Relaxed crystal structures

AgS2 (Pa-3), relaxed in r2SCAN:
{"group": "Pa-3", "cell": {"a": 6.196}, "sites": [["Ag", "4a", 0, 0, 0], ["S", "8c", 0.4064, 0.4064, 0.4064]]}

AgTaS3 (Cmcm), relaxed in r2SCAN:
{"group": "Cmcm", "cell": {"a": 3.387, "b": 14.134, "c": 7.781}, "sites": [["Ag", "4a", 0, 0, 0], ["Ta", "4c", 0, 0.7373, 0.25], ["S", "4c", 0, 0.1037, 0.25], ["S", "8f", 0, 0.3266, 0.0707]]}

TlAg2S2 (I4/mmm), relaxed in r2SCAN:
{"group": "I4/mmm", "cell": {"a": 4.14, "c": 13.207}, "sites": [["Tl", "2a", 0, 0, 0], ["Ag", "4d", 0, 0.5, 0.25], ["S", "4e", 0, 0, 0.3684]]}

AgTaS2 (R3m), relaxed in r2SCAN:
{"group": "R3m", "cell": {"a": 3.32, "c": 22.794}, "sites": [["Ta", "3a", 0, 0, 0.3333], ["S", "3a", 0, 0, 0.0701], ["S", "3a", 0, 0, 0.9324], ["Ag", "3a", 0, 0, 0.8256]]}

AgTaS2 (P-6m2), relaxed in r2SCAN:
{"group": "P-6m2", "cell": {"a": 3.323, "c": 7.906}, "sites": [["Ag", "1a", 0, 0, 0], ["Ta", "1d", "1/3", "2/3", 0.5], ["S", "2g", 0, 0, 0.3041]]}

AgS (P-6m2), relaxed in r2SCAN:
{"group": "P-6m2", "cell": {"a": 4.164, "c": 8.854}, "sites": [["S", "1a", 0, 0, 0], ["Ag", "1c", "1/3", "2/3", 0], ["Ag", "2g", 0, 0, 0.2894], ["S", "2i", "2/3", "1/3", 0.3833]]}

AgTeS (P213), relaxed in r2SCAN:
{"group": "P2_13", "cell": {"a": 6.618}, "sites": [["Ag", "4a", 0.9818, 0.9818, 0.9818], ["S", "4a", 0.4012, 0.4012, 0.4012], ["Te", "4a", 0.6084, 0.6084, 0.6084]]}

AgSeS (Pmn21), relaxed in r2SCAN:
{"group": "Pmn2_1", "cell": {"a": 3.979, "b": 5.138, "c": 6.405}, "sites": [["Ag", "2a", 0, 0.7697, 0.004], ["S", "2a", 0, 0.9158, 0.4026], ["Se", "2a", 0, 0.5801, 0.607]]}

AgTeS (P2/m), relaxed in r2SCAN:
{"group": "P2/m", "cell": {"a": 5.093, "b": 4.101, "c": 7.304, "beta": 92.9}, "sites": [["Ag", "1a", 0, 0, 0], ["Ag", "1h", 0.5, 0.5, 0.5], ["S", "2m", 0.1648, 0, 0.4273], ["Te", "2n", 0.3069, 0.5, 0.8679]]}

AgVS2 (P-6m2), relaxed in r2SCAN:
{"group": "P-6m2", "cell": {"a": 3.246, "c": 7.658}, "sites": [["Ag", "1a", 0, 0, 0], ["V", "1d", "1/3", "2/3", 0.5], ["S", "2g", 0, 0, 0.3129]]}

AgTeS (Pmn21), relaxed in r2SCAN:
{"group": "Pmn2_1", "cell": {"a": 4.032, "b": 6.762, "c": 5.398}, "sites": [["Ag", "2a", 0, 0.7822, 0.98], ["S", "2a", 0, 0.1406, 0.1692], ["Te", "2a", 0, 0.3573, 0.8232]]}

AgSeS (P2/m), relaxed in r2SCAN:
{"group": "P2/m", "cell": {"a": 5.112, "b": 3.974, "c": 6.479, "beta": 90.74}, "sites": [["Ag", "1a", 0, 0, 0], ["Ag", "1h", 0.5, 0.5, 0.5], ["S", "2m", 0.158, 0, 0.4082], ["Se", "2n", 0.3231, 0.5, 0.8891]]}

AgSeS (Pmn21), relaxed in PBEsol:
{"group": "Pmn2_1", "cell": {"a": 3.939, "b": 5.054, "c": 6.294}, "sites": [["Ag", "2a", 0, 0.7715, 0.004], ["S", "2a", 0, 0.9202, 0.4008], ["Se", "2a", 0, 0.5751, 0.6086]]}
